Relaxed point defects in Sc4ZnSnS12In2 (P21)

Each is one defect in a periodic cell, named by the atoms that it adds and removes. Nearby atoms may have rearranged, and its site needn't be the most stable one. Unless it was free, the lattice is the bulk crystal's, which may come from another functional.

Sc in place of one S atom (In8S47Sc17Sn4Zn4, charge -1), loosely relaxed in r2SCAN:
80
Lattice="-7.6511 0 10.3548 7.6653 0 10.3519 -7.6582 12.5898 0.0014" pbc="T T T"
S -0.942 1.433 0.114
Sc -4.966 7.724 1.541
S -2.884 7.524 3.227
S -2.864 2.305 3.426
S -6.66 7.556 3.413
S 1.008 2.283 3.456
Sc -2.784 4.933 3.583
In -0.928 2.548 4.93
In -4.781 2.536 4.963
S -4.768 5.015 5.221
S -0.917 5.013 5.249
S -6.788 10.638 5.242
In -2.87 8.811 5.315
S -10.446 10.844 5.265
In -6.836 8.085 6.124
S -0.943 8.578 6.846
Sc -4.868 11.042 6.768
Sc -8.57 11.339 6.761
S -4.753 1.188 6.979
S -0.917 1.238 6.987
S 2.859 1.153 7.067
S -4.517 8.535 7.099
Sc -8.475 6.334 8.01
S -2.45 4.045 8.406
S -7.205 4.189 8.36
S -6.731 11.332 8.635
S -10.513 11.442 8.602
S -2.863 11.407 8.599
S 0.897 4.027 8.701
Sc 4.861 1.431 8.835
Sc -6.719 1.47 8.776
Sc -2.87 1.675 8.849
Sc 0.892 1.353 8.915
Sn -4.709 4.663 9.494
S -6.88 7.529 9.908
Sn 2.835 3.898 10.038
S -10.49 7.639 9.998
Zn -8.6 3.701 10.194
Zn -0.957 3.751 10.191
S -2.824 7.68 10.236
S 0.913 7.686 10.222
S -4.862 2.142 10.287
Zn -6.74 9.857 10.381
Zn 0.922 10.021 10.431
S -0.992 1.44 10.519
S 2.927 1.53 10.549
Sn -10.486 10.045 10.529
Sn -2.84 10.073 10.607
Sc -8.577 7.555 11.786
S -4.907 10.225 11.845
S -8.532 10.189 11.903
S -12.455 10.308 11.868
Sc -4.662 7.615 12.039
Sc -0.882 7.646 11.989
S -0.887 10.338 11.961
S -8.584 5.007 12.074
S -0.973 5.048 12.126
S 2.892 5.11 12.108
S -4.749 5.118 12.222
S -6.724 7.547 13.617
S -2.873 2.373 13.835
S 0.941 2.368 13.805
S -2.849 7.614 13.8
Sc -6.627 4.92 13.926
Sc -2.929 5.037 13.943
Sc 0.912 4.999 13.925
In -0.968 2.576 15.337
In -4.766 2.52 15.404
S -6.657 11.251 15.384
S -10.552 11.276 15.47
S -4.799 4.989 15.713
S -0.981 5.079 15.722
In -6.64 8.785 15.724
In -2.566 8.289 16.418
Sc -4.781 11.102 17.11
Sc -8.533 11.173 17.082
S -0.977 1.207 17.339
S -4.916 8.562 17.418
S -6.688 11.439 18.968
S -2.808 4.16 19.066

Sc in place of one S atom (In8S47Sc17Sn4Zn4, charge -3), loosely relaxed in r2SCAN:
80
Lattice="-7.6511 0 10.3548 7.6653 0 10.3519 -7.6582 12.5898 0.0014" pbc="T T T"
S -4.987 10.409 1.911
Sc -5.189 7.902 2.011
S -2.846 7.573 3.179
S -2.955 2.309 3.414
S 0.949 2.296 3.404
Sc -2.985 4.99 3.522
S -6.968 7.571 3.658
In -1.009 2.588 4.866
In -4.83 2.515 5.004
S -1.018 5.042 5.212
S -4.811 4.975 5.333
In -2.808 8.852 5.262
S -6.766 10.766 5.277
S -10.348 10.629 5.362
In -6.923 8.264 6.259
S -0.894 8.534 6.805
Sc -4.829 11.077 6.78
Sc -8.538 11.436 6.849
S -0.913 1.342 6.947
S -4.737 1.189 7.034
S 2.904 1.18 6.973
S -4.491 8.559 7.018
Sc -8.482 6.185 7.987
S 0.662 4.076 8.399
S -6.651 11.437 8.638
S -2.836 11.475 8.598
S -10.407 11.599 8.622
S -6.765 4.091 8.668
S -2.793 4.181 8.673
Sc -6.71 1.232 8.83
Sc -2.738 1.512 8.846
Sc 4.87 1.597 8.76
Sc 1.036 1.659 8.852
Sn 2.909 4.709 9.541
S -9.992 7.098 9.645
Sn -4.75 3.934 9.983
S -6.582 7.534 9.959
Zn -0.877 3.842 10.126
Zn -8.607 3.65 10.192
S -2.831 7.778 10.18
S 3.005 2.146 10.316
Sn -10.958 9.698 10.302
Zn -6.866 9.915 10.337
S 0.92 7.78 10.442
S 6.723 1.384 10.458
S -0.885 1.545 10.484
S -4.762 1.58 10.505
Sn -2.909 10.169 10.61
Zn 0.906 10.12 10.766
Sc -8.527 7.515 11.589
S -8.773 10.017 11.645
Sc -4.795 7.717 11.83
S -4.981 10.295 11.839
Sc -1.015 7.7 12.03
S -8.65 4.932 12.083
S -4.797 5.1 12.078
S -0.974 5.083 12.094
S -1.05 10.399 12.084
S 2.785 5.302 12.23
S -6.716 7.517 13.582
S -3.009 7.532 13.718
S -2.868 2.349 13.784
S 0.953 2.335 13.778
Sc -6.804 4.931 13.895
Sc -2.834 5.017 13.894
Sc 0.977 4.996 13.91
In -4.795 2.525 15.313
In -0.952 2.49 15.306
S -4.82 4.998 15.547
S -6.53 11.213 15.479
S -10.443 11.314 15.51
S -0.94 4.976 15.693
In -6.548 8.742 15.711
In -2.598 8.035 16.453
Sc -8.46 11.117 17.131
Sc -4.618 11.049 17.213
S -0.853 1.137 17.325
S -4.919 8.503 17.504
S -2.326 4.041 18.644
S -6.636 11.307 19.08

Sc in place of one S atom (In8S47Sc17Sn4Zn4, charge +2, atomic moments summing to 0.7 μB), loosely relaxed in r2SCAN:
80
Lattice="-7.6511 0 10.3548 7.6653 0 10.3519 -7.6582 12.5898 0.0014" pbc="T T T"
Sc -4.902 7.744 1.456
S -6.709 7.588 3.277
S -2.909 7.559 3.274
S -2.891 2.342 3.398
S 1.004 2.335 3.397
Sc -2.876 4.967 3.624
In -0.945 2.56 4.86
S -6.752 11.317 4.949
In -4.788 2.541 4.975
S -10.469 11.355 5.032
S -0.946 5.025 5.242
S -4.784 5.021 5.259
In -7.155 8.833 5.421
In -2.988 8.76 5.417
Sc -4.911 11.199 6.648
Sc -8.555 11.577 6.619
S -5.046 8.599 6.804
S -0.973 8.533 6.879
S -4.782 1.238 7.047
S -0.938 1.438 7.036
S 2.891 1.232 7.056
S -6.778 11.335 8.501
S -2.912 11.321 8.491
S -10.459 11.395 8.48
S 0.906 3.997 8.748
S -2.789 4.056 8.749
Sc -6.735 1.158 8.839
Sc 4.852 1.295 8.837
Sc 0.929 1.35 8.906
Sc -2.819 1.476 8.889
S -6.955 4.044 8.878
Sc -8.555 5.961 9.53
Sn 2.851 3.826 10.113
Sn -4.785 3.86 10.085
S 1.002 7.613 10.099
S -10.455 7.716 10.101
S -6.767 7.666 10.123
S -2.899 7.684 10.082
Zn -0.937 3.674 10.254
Zn 0.954 9.921 10.38
Zn -6.722 10.057 10.399
S 6.698 1.051 10.536
S -0.961 1.361 10.53
S -4.802 1.462 10.531
Zn -8.604 3.253 10.547
Sn -2.841 10.062 10.538
Sn -10.454 10.16 10.532
S 2.921 1.441 10.559
Sc -0.884 7.586 11.761
Sc -4.782 7.728 11.835
S -12.463 10.342 11.809
S -4.863 10.327 11.832
S -0.866 10.253 11.866
S -8.518 10.391 11.918
S -8.607 5.085 11.988
Sc -8.551 7.806 12.027
S -0.948 5.028 12.107
S -4.756 5.148 12.15
S 2.882 5.14 12.127
S -2.844 7.595 13.598
S -6.645 7.556 13.677
S -2.856 2.35 13.8
S 0.967 2.341 13.795
Sc -6.659 4.947 13.977
Sc -2.802 5.004 13.965
Sc 0.91 4.98 13.956
In -4.755 2.536 15.342
In -0.945 2.54 15.318
S -6.664 11.166 15.347
S -10.553 11.225 15.427
S -4.769 5.017 15.629
S -0.936 5.032 15.704
In -2.442 8.87 15.717
In -6.575 8.709 15.847
Sc -8.559 11.139 17.009
Sc -4.759 11.205 16.995
S -4.497 8.605 17.185
S -0.94 1.198 17.372
S -6.65 11.253 18.861
S -2.657 4.047 19.261

Sc in place of one S atom (In8S47Sc17Sn4Zn4, charge +4, atomic moments summing to 0.6 μB), loosely relaxed in r2SCAN:
80
Lattice="-7.6511 0 10.3548 7.6653 0 10.3519 -7.6582 12.5898 0.0014" pbc="T T T"
Sc -4.78 7.525 1.316
S -6.701 7.506 3.109
S -2.859 7.514 3.156
S -2.789 2.4 3.69
S 1.003 2.377 3.661
Sc -2.812 5.006 3.742
S -6.711 11.294 4.97
S -10.589 11.286 5.066
In -4.755 2.61 5.156
In -0.888 2.589 5.203
In -6.705 8.811 5.197
In -2.937 8.809 5.21
S -4.742 5.097 5.379
S -0.808 5.159 5.573
S -0.767 8.549 6.568
Sc -8.584 11.171 6.661
Sc -4.832 11.186 6.658
S -8.616 8.552 6.761
S -4.8 8.557 6.763
Sc 0.985 6.744 7.086
S -0.903 1.218 7.21
S 2.819 1.219 7.231
S -4.781 1.28 7.211
S -6.707 11.098 8.532
S -10.536 11.306 8.533
S -2.884 11.325 8.526
S -6.815 3.877 8.931
Sc 0.932 0.902 9.02
Sc -2.82 1.323 9.011
Sc 4.837 1.359 9.042
S -2.852 3.938 9.017
Sc -6.787 1.23 9.07
S 0.987 7.348 9.752
S -6.673 7.483 10.009
S -10.515 7.583 9.967
S -2.872 7.605 9.959
Sn 2.828 3.759 10.138
Zn 0.973 9.74 10.233
Sn -4.884 3.657 10.297
Zn -8.619 3.527 10.43
Zn -6.701 9.774 10.404
Sn -10.512 9.952 10.524
Sn -2.831 9.979 10.513
S -0.918 1.23 10.673
S 6.657 1.217 10.708
S -4.783 1.281 10.732
S 2.816 1.381 10.692
Zn -1.416 3.404 10.754
Sc -8.538 7.478 11.644
Sc -0.941 7.462 11.631
Sc -4.837 7.607 11.643
S -12.562 10.101 11.768
S -0.797 10.055 11.775
S -4.83 10.21 11.831
S -8.535 10.133 11.859
S -8.595 4.954 12.245
S -0.924 4.962 12.242
S 2.937 4.996 12.238
S -4.744 5.04 12.278
S -6.682 7.53 13.505
S -2.869 7.522 13.507
S 0.999 2.354 13.97
Sc -6.73 4.95 14.006
S -2.919 2.449 14.068
Sc -2.74 5.037 14.133
Sc 0.989 4.961 14.089
In -6.702 9.266 15.149
S -6.704 11.634 15.335
S -10.473 11.272 15.418
In -0.911 2.603 15.488
In -4.808 2.651 15.621
In -2.809 8.824 15.557
S -0.893 5.088 15.804
S -4.917 5.208 15.911
S -4.971 8.57 16.922
Sc -8.564 11.336 17.094
Sc -4.839 11.379 17.094
S -0.964 1.258 17.53
S -6.697 11.248 18.885
S -2.764 3.939 19.247

Sc in place of one S atom (In8S47Sc17Sn4Zn4, charge -2, atomic moments summing to 0.7 μB), loosely relaxed in r2SCAN:
80
Lattice="-7.6511 0 10.3548 7.6653 0 10.3519 -7.6582 12.5898 0.0014" pbc="T T T"
Sc -5.124 7.739 1.907
S -2.835 7.564 3.206
S -2.948 2.309 3.424
S 0.945 2.291 3.411
Sc -2.968 4.971 3.555
S -6.884 7.581 3.599
In -1.008 2.57 4.886
In -4.823 2.521 5.014
S -1.007 5.028 5.232
S -6.758 10.734 5.245
In -2.84 8.845 5.29
S -10.379 10.687 5.295
S -4.803 4.983 5.352
In -6.901 8.214 6.241
S -0.919 8.56 6.823
Sc -4.845 11.079 6.782
Sc -8.539 11.4 6.791
S -4.754 1.18 7.037
S 2.89 1.183 6.982
S -0.939 1.299 6.954
S -4.503 8.563 7.06
Sc -8.551 6.289 8.061
S 0.587 4.025 8.402
S -6.687 11.407 8.627
S -10.453 11.524 8.573
S -2.849 11.504 8.593
S -6.78 4.13 8.674
S -2.809 4.139 8.687
Sc -6.74 1.248 8.822
Sc 4.849 1.65 8.766
Sc -2.766 1.494 8.857
Sc 1.005 1.617 8.857
Sn 2.797 4.713 9.533
S -10.155 7.345 9.795
Sn -4.774 3.921 9.993
S -6.644 7.547 9.98
Zn -8.593 3.677 10.207
Zn -0.922 3.782 10.161
S -2.816 7.749 10.168
S 2.975 2.158 10.306
S 0.94 7.675 10.37
Sn -10.637 9.851 10.425
Zn -6.768 9.929 10.365
S 6.698 1.412 10.456
S -0.921 1.478 10.494
S -4.797 1.56 10.507
Zn 0.929 10.007 10.593
Sn -2.852 10.148 10.573
Sc -8.5 7.53 11.707
Sc -4.76 7.708 11.833
S -8.608 10.101 11.81
S -4.906 10.287 11.841
Sc -0.976 7.657 12.006
S -12.515 10.295 12.034
S -0.954 10.353 12.008
S -8.642 4.971 12.089
S -4.795 5.097 12.086
S -0.969 5.052 12.111
S 2.798 5.206 12.245
S -6.675 7.51 13.606
S -2.969 7.543 13.716
S 0.95 2.343 13.8
S -2.87 2.359 13.793
Sc -6.79 4.915 13.92
Sc -2.835 5.018 13.912
Sc 0.975 4.99 13.944
In -4.798 2.524 15.32
In -0.958 2.533 15.316
S -6.588 11.226 15.42
S -10.492 11.307 15.48
S -4.817 4.999 15.567
S -0.948 5.023 15.721
In -6.591 8.761 15.72
In -2.602 8.115 16.42
Sc -4.682 11.065 17.134
Sc -8.507 11.151 17.094
S -0.893 1.178 17.329
S -4.922 8.53 17.478
S -2.345 4.164 18.717
S -6.665 11.316 19.016

Sc in place of one Zn atom (In8S48Sc17Sn4Zn3, charge +1), relaxed in r2SCAN:
80
Lattice="-7.6511 0 10.3548 7.6653 0 10.3519 -7.6582 12.5898 0.0014" pbc="T T T"
Sc -4.874 7.71 1.469
S -6.703 7.477 3.314
S -2.901 7.491 3.309
S -2.901 2.251 3.401
S 0.973 2.25 3.402
Sc -2.833 4.872 3.597
In -0.966 2.431 4.888
In -4.781 2.466 4.986
S -6.701 11.228 4.985
S -10.551 11.249 5.105
S -4.791 4.942 5.224
S -0.961 4.899 5.293
In -6.695 8.757 5.389
In -2.862 8.777 5.387
Sc -8.576 11.204 6.678
Sc -4.814 11.235 6.667
S -8.608 8.587 6.918
S -4.784 8.603 6.914
S -0.98 1.22 7.002
S 2.903 1.23 7.032
S -0.984 8.539 6.962
S -4.782 1.205 7.075
S -6.686 11.402 8.516
S -10.509 11.39 8.596
S -2.896 11.394 8.59
S -6.779 3.992 8.726
S 0.883 4.042 8.704
S -2.803 4.052 8.747
Sc 0.901 1.415 8.81
Sc -6.76 1.317 8.902
Sc -2.804 1.447 8.879
Sc 4.861 1.456 8.877
Sn 2.855 3.842 10.05
Sn -4.803 3.819 10.055
S 0.977 7.638 10.146
Zn -8.603 3.684 10.215
Zn -0.937 3.693 10.208
S -10.522 7.726 10.161
S -2.889 7.716 10.155
S -6.686 7.863 10.264
S -0.929 1.37 10.503
S 6.685 1.373 10.543
S 2.861 1.462 10.521
Zn 0.948 9.951 10.468
S -4.765 1.452 10.566
Sn -10.583 10.097 10.616
Sn -2.776 10.088 10.599
Sc -6.713 10.239 10.65
Sc -0.873 7.581 11.807
Sc -8.614 7.57 11.913
Sc -4.776 7.69 11.927
S -12.542 10.326 11.961
S -0.849 10.256 11.977
S -8.605 5.032 12.084
S -0.951 5.012 12.085
S -4.784 5.095 12.102
S 2.882 5.083 12.106
S -8.701 10.289 12.115
S -4.686 10.346 12.078
S -6.692 7.494 13.714
S -2.84 7.496 13.662
S 0.981 2.226 13.784
S -2.866 2.25 13.756
Sc 0.914 4.846 13.94
Sc -2.798 4.874 13.945
Sc -6.744 4.866 13.958
In -0.952 2.421 15.282
In -4.768 2.484 15.3
S -6.692 11.171 15.415
S -10.482 11.25 15.453
S -0.942 4.896 15.65
S -4.773 4.953 15.569
In -2.869 8.776 15.745
In -6.684 8.7 15.841
Sc -8.545 11.169 17.129
Sc -4.835 11.199 17.126
S -4.743 8.552 17.32
S -0.943 1.196 17.393
S -6.687 11.319 18.979
S -2.793 4.062 19.098

Sc in place of one Sn atom (In8S48Sc17Sn3Zn4, charge -1), loosely relaxed in r2SCAN:
80
Lattice="-7.6511 0 10.3548 7.6653 0 10.3519 -7.6582 12.5898 0.0014" pbc="T T T"
Sc -4.859 7.735 1.452
S -6.682 7.478 3.318
S -2.875 7.49 3.273
S -2.884 2.248 3.432
S 0.965 2.247 3.418
Sc -2.819 4.897 3.579
In -0.957 2.434 4.934
In -4.783 2.474 4.988
S -6.699 11.246 5.068
S -4.788 4.945 5.215
S -10.527 11.273 5.154
S -0.954 4.906 5.288
In -2.875 8.787 5.34
In -6.683 8.774 5.383
Sc -8.545 11.168 6.78
Sc -4.795 11.22 6.771
S -8.61 8.553 6.901
S -4.767 8.571 6.9
S -0.978 8.557 6.896
S -0.962 1.207 7.045
S 2.85 1.237 7.049
S -4.779 1.214 7.079
S -2.878 11.417 8.544
S -6.689 11.317 8.633
S -10.533 11.385 8.608
S -6.78 3.972 8.735
S 0.878 3.972 8.731
Sc 4.85 1.392 8.831
S -2.81 4.036 8.756
Sc -6.759 1.297 8.902
Sc 0.895 1.297 8.897
Sc -2.805 1.432 8.897
Sn -4.808 3.823 10.077
Sn 2.861 3.805 10.054
S -10.529 7.736 10.13
Zn -8.62 3.668 10.214
Zn -0.946 3.686 10.231
S -6.687 7.669 10.161
S 0.987 7.664 10.157
S -2.868 7.893 10.227
S 6.673 1.354 10.527
Zn -6.675 9.984 10.532
Zn 0.931 9.978 10.533
S -4.777 1.448 10.576
S -0.969 1.367 10.551
S 2.889 1.435 10.55
Sn -10.498 10.104 10.644
Sc -2.827 10.276 10.738
Sc -8.535 7.613 11.797
Sc -0.906 7.678 11.813
Sc -4.823 7.796 11.823
S -12.481 10.335 11.967
S -8.544 10.271 11.992
S -4.898 10.302 12.025
S -8.616 5.016 12.078
S -0.955 5.032 12.085
S -4.771 5.106 12.102
S 2.889 5.084 12.092
S -0.801 10.217 12.068
S -6.704 7.486 13.671
S -2.869 7.485 13.671
S 0.987 2.242 13.773
S -2.883 2.256 13.769
Sc -6.745 4.88 13.924
Sc -2.806 4.908 13.929
Sc 0.912 4.877 13.92
In -0.951 2.441 15.261
In -4.781 2.493 15.32
S -6.704 11.246 15.423
S -10.517 11.259 15.435
S -0.939 4.906 15.641
S -4.787 4.958 15.565
In -6.702 8.774 15.74
In -2.865 8.801 15.716
Sc -8.601 11.189 17.132
Sc -4.85 11.198 17.131
S -4.779 8.567 17.257
S -0.924 1.228 17.372
S -6.697 11.316 18.992
S -2.802 4.038 19.086

Sn in place of one S atom (In8S47Sc16Sn5Zn4, charge -2), loosely relaxed in r2SCAN:
80
Lattice="-7.6511 0 10.3548 7.6653 0 10.3519 -7.6582 12.5898 0.0014" pbc="T T T"
S -0.96 1.343 0.255
Sc -4.836 7.65 1.525
S -6.697 7.507 3.347
S -2.839 7.506 3.303
S -2.883 2.228 3.46
S 1.001 2.233 3.486
Sc -2.888 4.878 3.527
In -0.954 2.446 4.964
In -4.777 2.471 5.024
S -6.701 11.215 5.075
S -0.976 4.937 5.22
S -10.529 11.246 5.157
S -4.774 4.94 5.264
In -6.703 8.75 5.442
In -2.859 8.773 5.382
Sc -8.547 11.191 6.816
Sc -4.846 11.205 6.807
S -8.641 8.539 6.933
S -4.763 8.539 6.926
S -0.96 8.525 6.947
S -0.997 1.182 7.048
S -4.781 1.2 7.107
S 2.944 1.165 7.073
Sn 0.627 4.507 8.002
S -6.693 11.329 8.629
S -10.53 11.397 8.638
S -2.874 11.4 8.63
S -6.858 3.962 8.705
S -2.741 4.07 8.785
Sc -6.778 1.319 8.945
Sc 0.933 1.423 8.901
Sc -2.783 1.467 8.957
Sc 4.815 1.51 8.973
Sn 2.651 4.003 9.757
Sn -4.821 3.867 9.973
Zn -0.766 3.681 10.13
S -2.862 7.726 10.147
Zn -8.631 3.65 10.225
S -10.527 7.721 10.153
S -6.67 7.657 10.166
S 0.999 7.669 10.196
S 2.868 1.569 10.549
Zn -6.693 9.974 10.484
Zn 0.979 9.97 10.537
S -0.957 1.364 10.571
S -4.788 1.492 10.583
Sn -2.832 10.101 10.644
Sn -10.51 10.089 10.656
Sc -8.542 7.595 11.814
Sc -0.871 7.58 11.827
Sc -4.834 7.705 11.83
S -12.481 10.316 12.004
S -8.521 10.257 11.979
S -4.835 10.315 11.963
S -0.872 10.259 12.006
S -8.608 5.02 12.074
S -0.915 5.015 12.087
S -4.773 5.081 12.088
S 2.912 5.083 12.116
S -2.859 7.502 13.637
S -6.689 7.498 13.675
S 0.975 2.227 13.837
S -2.869 2.261 13.86
Sc -6.734 4.856 13.888
Sc -2.761 4.88 13.896
Sc 0.979 4.864 13.891
In -4.771 2.545 15.432
In -0.935 2.481 15.369
S -6.695 11.197 15.448
S -4.763 5.021 15.523
S -10.509 11.235 15.506
S -0.912 4.952 15.627
In -2.866 8.779 15.72
In -6.687 8.722 15.796
Sc -8.565 11.17 17.16
Sc -4.824 11.201 17.157
S -4.755 8.546 17.293
S -0.952 1.171 17.429
S -6.686 11.304 19.012
S -2.699 4.005 19.073

Sn in place of one S atom (In8S47Sc16Sn5Zn4, charge -1, atomic moments summing to 0.5 μB), relaxed in r2SCAN:
80
Lattice="-7.6511 0 10.3548 7.6653 0 10.3519 -7.6582 12.5898 0.0014" pbc="T T T"
S -0.974 1.336 0.244
Sc -4.828 7.636 1.523
S -6.696 7.502 3.347
S -2.845 7.497 3.317
S -2.891 2.233 3.441
S 0.988 2.221 3.432
Sc -2.865 4.879 3.562
In -0.955 2.398 4.921
In -4.772 2.471 5.021
S -6.699 11.228 5.092
S -10.521 11.251 5.156
S -4.775 4.944 5.257
S -0.935 4.878 5.272
In -6.695 8.755 5.44
In -2.875 8.79 5.383
Sc -8.557 11.189 6.81
Sc -4.835 11.223 6.81
S -0.968 8.533 6.934
S -8.626 8.552 6.942
S -4.769 8.567 6.942
S -4.787 1.196 7.102
S -0.966 1.208 7.051
S 2.878 1.228 7.081
Sn 0.614 4.88 8.113
S -10.532 11.392 8.634
S -2.872 11.407 8.631
S -6.841 3.955 8.725
S -6.694 11.344 8.655
S -2.815 4.055 8.758
Sc -6.779 1.306 8.944
Sc 0.901 1.361 8.917
Sc -2.807 1.471 8.93
Sc 4.831 1.524 8.947
Sn 2.717 4.054 9.782
Sn -4.836 3.84 10.018
Zn -0.8 3.714 10.084
S -2.866 7.712 10.149
S 0.988 7.594 10.189
S -10.519 7.704 10.157
S -6.674 7.664 10.176
Zn -8.615 3.647 10.252
S 2.849 1.632 10.51
Zn 0.973 9.922 10.491
Zn -6.698 9.98 10.51
S -0.963 1.406 10.551
S -4.783 1.467 10.587
Sn -10.506 10.073 10.647
Sn -2.833 10.087 10.636
Sc -8.538 7.587 11.828
Sc -0.89 7.558 11.844
Sc -4.836 7.709 11.834
S -0.859 10.23 11.978
S -12.496 10.285 11.97
S -8.535 10.257 11.992
S -4.823 10.32 11.969
S -8.604 5.014 12.101
S -0.928 4.997 12.087
S -4.762 5.08 12.098
S 2.927 5.065 12.128
S -6.682 7.486 13.684
S -2.864 7.486 13.654
S -2.839 2.241 13.815
S 0.987 2.226 13.83
Sc -6.723 4.848 13.906
Sc -2.758 4.87 13.917
Sc 0.964 4.861 13.903
In -4.755 2.47 15.339
In -0.926 2.463 15.354
S -6.693 11.201 15.436
S -4.769 4.946 15.543
S -10.514 11.257 15.514
S -0.915 4.933 15.641
In -2.852 8.78 15.727
In -6.683 8.733 15.786
Sc -4.825 11.197 17.148
Sc -8.554 11.174 17.156
S -4.752 8.547 17.286
S -0.951 1.176 17.425
S -6.683 11.293 19
S -2.668 4.025 19.076

Sn in place of one Zn atom (In8S48Sc16Sn5Zn3, charge +2), relaxed in r2SCAN:
80
Lattice="-7.6511 0 10.3548 7.6653 0 10.3519 -7.6582 12.5898 0.0014" pbc="T T T"
Sc -4.876 7.717 1.483
S -6.702 7.501 3.324
S -2.891 7.505 3.31
S -2.892 2.255 3.431
S 0.975 2.251 3.429
Sc -2.833 4.866 3.619
In -0.959 2.437 4.926
In -4.787 2.485 4.996
S -6.704 11.231 5.027
S -10.566 11.223 5.076
S -4.79 4.964 5.235
S -0.955 4.913 5.307
In -2.846 8.749 5.413
In -6.695 8.755 5.414
Sc -4.763 11.22 6.64
Sc -8.629 11.191 6.652
S -8.616 8.588 6.937
S -4.776 8.603 6.935
S -0.95 1.196 7.029
S -0.967 8.54 6.975
S -4.775 1.21 7.075
S 2.872 1.206 7.06
S -10.511 11.404 8.575
S -6.687 11.411 8.556
S -2.898 11.406 8.575
S -6.777 4.004 8.721
S -2.799 4.068 8.742
S 0.887 4.074 8.726
Sc -6.762 1.323 8.896
Sc -2.798 1.469 8.882
Sc 0.897 1.49 8.878
Sc 4.856 1.476 8.88
Sn -4.801 3.812 10.044
Sn 2.872 3.872 10.062
Zn -8.605 3.678 10.198
Zn -0.946 3.72 10.22
S -10.512 7.713 10.155
S -6.686 7.681 10.172
S -2.897 7.708 10.15
S 0.976 7.662 10.163
S -0.942 1.4 10.53
S 6.683 1.375 10.539
S 2.867 1.494 10.546
Sn -6.707 10.046 10.49
Zn 0.948 9.975 10.481
S -4.765 1.452 10.562
Sn -10.585 10.082 10.558
Sn -2.767 10.078 10.553
Sc -0.869 7.584 11.824
Sc -8.636 7.503 11.928
Sc -4.754 7.624 11.935
S -12.498 10.347 11.954
S -8.596 10.333 12.004
S -0.882 10.277 11.978
S -4.788 10.373 11.975
S -8.606 5.008 12.089
S -0.956 5.029 12.1
S -4.782 5.07 12.109
S 2.889 5.104 12.12
S -6.694 7.511 13.68
S -2.85 7.507 13.664
S 0.979 2.247 13.79
S -2.874 2.253 13.783
Sc -6.74 4.852 13.975
Sc -2.799 4.866 13.966
Sc 0.914 4.859 13.953
In -0.949 2.437 15.293
In -4.772 2.487 15.337
S -10.47 11.223 15.426
S -6.695 11.178 15.397
S -4.778 4.966 15.584
S -0.942 4.915 15.661
In -6.692 8.707 15.823
In -2.886 8.75 15.769
Sc -8.533 11.176 17.12
Sc -4.851 11.21 17.113
S -4.768 8.555 17.324
S -0.952 1.197 17.393
S -6.688 11.322 18.976
S -2.792 4.078 19.085

Sn in place of one Zn atom (In8S48Sc16Sn5Zn3, charge +1, atomic moments summing to 0.7 μB), relaxed in r2SCAN:
80
Lattice="-7.6511 0 10.3548 7.6653 0 10.3519 -7.6582 12.5898 0.0014" pbc="T T T"
Sc -4.878 7.7 1.471
S -6.704 7.457 3.314
S -2.92 7.469 3.323
S -2.903 2.241 3.383
S 0.977 2.255 3.382
Sc -2.835 4.863 3.591
In -0.965 2.429 4.864
In -4.778 2.442 4.978
S -6.703 11.218 4.953
S -10.574 11.238 5.102
S -4.795 4.917 5.219
S -0.961 4.896 5.281
In -6.695 8.749 5.38
In -2.861 8.764 5.393
Sc -8.578 11.201 6.648
Sc -4.814 11.233 6.637
S -8.603 8.592 6.914
S -4.79 8.61 6.913
S -0.995 1.222 6.976
S 2.916 1.233 7.009
S -0.989 8.527 6.976
S -4.785 1.195 7.075
S -6.689 11.443 8.422
S -10.491 11.39 8.611
S -2.916 11.396 8.607
S -6.774 3.995 8.726
S -2.808 4.055 8.734
S 0.886 4.062 8.682
Sc 0.899 1.435 8.768
Sc -6.758 1.32 8.903
Sc -2.803 1.453 8.869
Sc 4.862 1.462 8.868
Sn 2.855 3.848 10.032
Sn -4.799 3.821 10.057
S 0.974 7.637 10.148
Zn -8.603 3.69 10.212
Zn -0.933 3.697 10.185
S -10.517 7.732 10.167
S -2.898 7.73 10.162
S -6.692 7.945 10.277
S -0.916 1.377 10.476
S 6.682 1.38 10.539
S 2.85 1.469 10.493
Zn 0.947 9.948 10.476
S -4.759 1.453 10.562
Sn -10.596 10.099 10.63
Sn -2.764 10.099 10.619
Sn -6.717 10.389 10.739
Sc -0.874 7.57 11.813
Sc -8.621 7.583 11.932
Sc -4.772 7.711 11.939
S -12.554 10.32 11.976
S -0.835 10.253 11.993
S -8.606 5.038 12.082
S -0.947 5.003 12.074
S -4.78 5.102 12.099
S 2.882 5.078 12.095
S -8.791 10.273 12.244
S -4.599 10.332 12.212
S -2.863 2.24 13.739
S -6.695 7.503 13.721
S -2.825 7.473 13.674
S 0.983 2.204 13.775
Sc 0.918 4.824 13.933
Sc -6.742 4.867 13.948
Sc -2.793 4.863 13.938
In -0.953 2.395 15.271
In -4.764 2.484 15.281
S -6.692 11.161 15.438
S -10.463 11.238 15.452
S -0.936 4.87 15.641
S -4.769 4.951 15.559
In -2.871 8.765 15.747
In -6.687 8.688 15.86
Sc -8.548 11.159 17.149
Sc -4.833 11.188 17.145
S -4.74 8.54 17.331
S -0.937 1.187 17.392
S -6.688 11.318 18.993
S -2.787 4.066 19.087
